Relaxed surfaces of SrPuN2 (R-3m)

Miller indices refer to the conventional cell with roughly a = 3.6 Å, c = 18.0 Å. A slab's termination, or an adsorbate's site, needn't be the most stable one. Unless it was free, the lattice is the bulk crystal's, which may come from another functional.

A (10-14) slab (12 N, 6 Pu and 6 Sr atoms, net moment 24 μB), relaxed in r2SCAN:
24
Lattice="3.592 0 0 0 7.2208 0 0 0 28.4658" pbc="T T F"
Sr 1.796 1.864 7.785
N 0 3.953 7.912
Pu 1.796 5.456 7.955
N 0 7.033 8.113
N 1.796 5.684 10.207
Pu 0 0.057 10.404
Sr 0 3.627 10.431
N 1.796 1.6 10.554
N 0 0.256 12.797
Sr 1.796 5.438 12.949
Pu 1.796 1.821 12.966
N 0 3.394 13.149
N 1.796 2.04 15.317
Pu 0 3.613 15.5
Sr 0 7.217 15.516
N 1.796 5.178 15.669
N 0 3.834 17.912
Sr 1.796 1.807 18.035
Pu 1.796 5.377 18.062
N 0 6.97 18.258
N 1.796 5.622 20.353
Pu 0 7.199 20.511
N 1.796 1.481 20.554
Sr 0 3.57 20.681

A (10-17) slab (24 N, 12 Pu and 12 Sr atoms, net moment 44 μB), relaxed in r2SCAN:
48
Lattice="7.184 0 0 -1.796 9.3606 0 0 0 27.1856" pbc="T T F"
Sr -1.674 8.853 7.494
N 3.91 7.192 8.545
N -0.075 7.293 8.567
Pu 1.837 5.974 8.782
Pu 5.399 5.803 8.898
N 3.353 4.444 9.193
N -0.271 4.479 9.247
Sr 1.734 2.431 9.512
Sr 5.293 2.388 9.473
N -0.033 0.515 10.246
N 3.608 0.593 10.458
Pu 0.029 8.347 10.609
Pu 3.631 8.368 10.626
N 1.828 6.744 10.865
N 5.41 6.748 10.982
Sr 0.024 4.827 11.726
Sr 3.585 4.794 11.706
N 1.776 2.89 12.341
N 5.398 2.887 12.33
Pu -0.003 1.389 12.545
Pu 3.59 1.372 12.575
N 0.003 9.136 12.812
N 3.632 9.131 12.826
Sr 1.794 7.237 13.591
Sr 5.39 7.236 13.595
N -0.003 5.337 14.374
N 3.552 5.342 14.359
Pu 1.799 3.723 14.641
Pu 5.39 3.74 14.611
N 0.02 2.222 14.845
N 3.582 2.225 14.856
Sr 1.772 0.286 15.46
Sr 5.395 0.318 15.479
N 1.774 7.724 16.203
N 5.356 7.729 16.321
Pu -0.029 6.126 16.577
Pu 3.553 6.105 16.56
N 5.372 4.519 16.727
N 1.829 4.597 16.94
Sr 0.062 2.681 17.674
Sr 3.687 2.724 17.712
N 2.067 0.633 17.938
N 5.626 0.668 17.993
Pu 1.785 8.67 18.288
Pu 5.347 8.498 18.404
N 0.075 7.18 18.619
N 3.274 7.281 18.641
Sr 1.674 5.62 19.692

A (0001) slab (12 N, 6 Pu and 6 Sr atoms, net moment 24 μB), relaxed in r2SCAN:
24
Lattice="3.592 0 0 0 6.2215 0 0 0 33.1322" pbc="T T F"
Sr 0 0.192 7.895
N 1.796 5.406 9.405
N 0 1.915 9.704
Pu 0 4.102 10.512
Pu 1.796 1.028 10.753
N 1.796 3.152 11.796
N 0 6.202 11.905
Sr 0 2.088 13.625
Sr 1.796 5.157 13.594
N 1.796 1.046 15.372
N 0 4.144 15.388
Pu 0 0 16.566
Pu 1.796 3.111 16.566
N 0 2.077 17.745
N 1.796 5.175 17.761
Sr 1.796 1.065 19.538
Sr 0 4.133 19.507
N 0 0.019 21.227
N 1.796 3.069 21.337
Pu 1.796 5.194 22.38
Pu 0 2.12 22.621
N 0 4.307 23.429
N 1.796 0.815 23.727
Sr 0 6.029 25.237

A (10-11) slab (20 N, 10 Pu and 10 Sr atoms, net moment 40 μB), relaxed in r2SCAN:
40
Lattice="6.264 0 0 2.0598 6.8823 0 0 0 30.7198" pbc="T T F"
Sr 0.478 0.023 7.668
N 2.469 1.09 8.677
N 3.573 4.91 8.666
Pu 4.076 2.551 9.306
Pu 5.281 5.948 9.348
N 5.055 0.415 9.858
N 5.858 3.792 10.186
Sr 0.986 1.617 10.699
Sr 2.017 4.995 10.663
N 3.361 2.727 11.427
N 4.468 6.202 11.514
Pu 4.173 0.623 12.318
Pu 5.168 4.073 12.325
N 5.954 1.955 13.136
N 7.003 5.42 13.116
Sr 2.047 3.137 13.811
Sr 3.091 6.576 13.807
N 3.387 0.863 14.533
N 4.406 4.305 14.543
Pu 5.192 2.196 15.36
Pu 6.222 5.637 15.36
N 5.977 0.086 16.176
N 6.996 3.528 16.187
Sr 2.073 1.254 16.909
Sr 3.088 4.697 16.913
N 4.43 2.436 17.584
N 5.44 5.853 17.604
Pu 5.215 0.318 18.395
Pu 6.21 3.768 18.402
N 1.711 5.071 19.206
N 0.759 1.664 19.293
Sr 3.133 2.774 20.02
Sr 4.162 6.279 20.057
N 4.525 0.6 20.534
N 5.329 3.976 20.862
Pu 6.307 1.84 21.414
Pu 7.162 5.325 21.372
N 1.65 3.301 22.043
N 2.606 6.364 22.054
Sr 3.642 4.368 23.052

A (2 1 -3 10) slab (22 N, 11 Pu and 11 Sr atoms, net moment 44 μB), relaxed in r2SCAN:
44
Lattice="7.2208 0 0 -1.7868 9.334 0 0 0 25.8577" pbc="T T F"
N 3.218 1.243 7.916
Sr 5.312 2.538 7.892
Pu 1.854 2.577 8.152
N 0.392 3.947 8.498
N 3.448 4.169 8.764
Sr 5.454 5.93 8.932
Pu 1.894 5.935 9.143
N 0.341 7.489 9.584
N 3.444 7.498 9.711
Pu 3.581 0.009 9.918
Sr 5.421 9.264 9.893
N 1.968 1.777 10.35
N 5.177 1.668 10.578
Sr -0.024 3.408 10.988
Pu 3.644 3.454 10.978
N 2.043 5.269 11.251
N 5.17 5.142 11.583
Sr -0.008 6.915 11.999
Pu 3.623 6.937 11.957
N 2.058 8.711 12.267
N 5.168 8.605 12.573
Sr 1.787 1.033 12.929
Pu 5.397 1.033 12.929
N 3.84 2.796 13.285
N -0.272 2.689 13.591
Sr 1.795 4.485 13.858
Pu 5.385 4.463 13.9
N 3.838 6.258 14.274
N -0.256 6.132 14.606
Pu 5.363 7.946 14.88
Sr 1.81 7.992 14.87
N 5.617 0.399 15.28
N 1.606 0.289 15.507
Pu -0.007 2.058 15.939
Sr 3.587 2.136 15.964
N 5.563 3.902 16.147
N 1.445 3.911 16.274
Pu -0.108 5.465 16.714
Sr 3.553 5.47 16.926
N 5.559 7.231 17.094
N 1.395 7.453 17.359
Pu -0.067 8.823 17.706
N 0.356 0.824 17.942
Sr 3.695 8.862 17.966

A (10-17) slab (12 N, 6 Pu and 6 Sr atoms, net moment 23.1 μB), relaxed in r2SCAN with the first 8 atoms held:
24
Lattice="3.592 0 0 -1.796 9.3606 0 0 0 26.4691" pbc="T T F"
Sr 0 4.824 11.629
N 1.796 2.904 12.345
Pu 0 1.35 12.611
N 0 9.157 12.876
Sr 1.796 7.236 13.593
N 0 5.316 14.309
Pu 1.796 3.762 14.575
N 0 2.209 14.841
Sr 1.796 8.995 7.583
N 0 7.441 8.45
Pu 1.796 5.841 8.776
N 0 4.453 9.165
Sr 1.796 2.449 9.583
N 0 0.485 10.211
Pu 0 8.324 10.61
N 1.796 6.744 10.853
Sr 1.796 0.305 15.514
N 1.796 7.712 16.218
Pu 0 6.119 16.561
N 1.796 4.561 16.684
Sr 0 2.722 17.635
N 1.796 0.723 18.004
Pu 1.796 8.582 18.313
N 0 7.307 18.428

A (10-17) slab (12 N, 6 Pu and 6 Sr atoms, net moment 24 μB), relaxed in r2SCAN with the first 8 atoms held:
24
Lattice="3.592 0 0 -1.796 9.3606 0 0 0 26.4691" pbc="T T F"
Sr 0 4.824 11.629
N 1.796 2.904 12.345
Pu 0 1.35 12.611
N 0 9.157 12.876
Sr 1.796 7.236 13.593
N 0 5.316 14.309
Pu 1.796 3.762 14.575
N 0 2.209 14.841
Sr 1.772 9.023 7.616
N -0.033 7.436 8.41
Pu 1.806 5.857 8.769
N 0.089 4.463 9.153
Sr 1.821 2.459 9.575
N 0.01 0.48 10.195
Pu -0.007 8.328 10.614
N 1.799 6.754 10.849
Sr 1.796 0.292 15.512
N 1.796 7.747 16.226
Pu 0 6.108 16.589
N 1.796 4.528 16.699
Sr 0 2.728 17.621
N 1.797 0.696 18.008
Pu 1.796 8.591 18.326
N 0 7.343 18.467
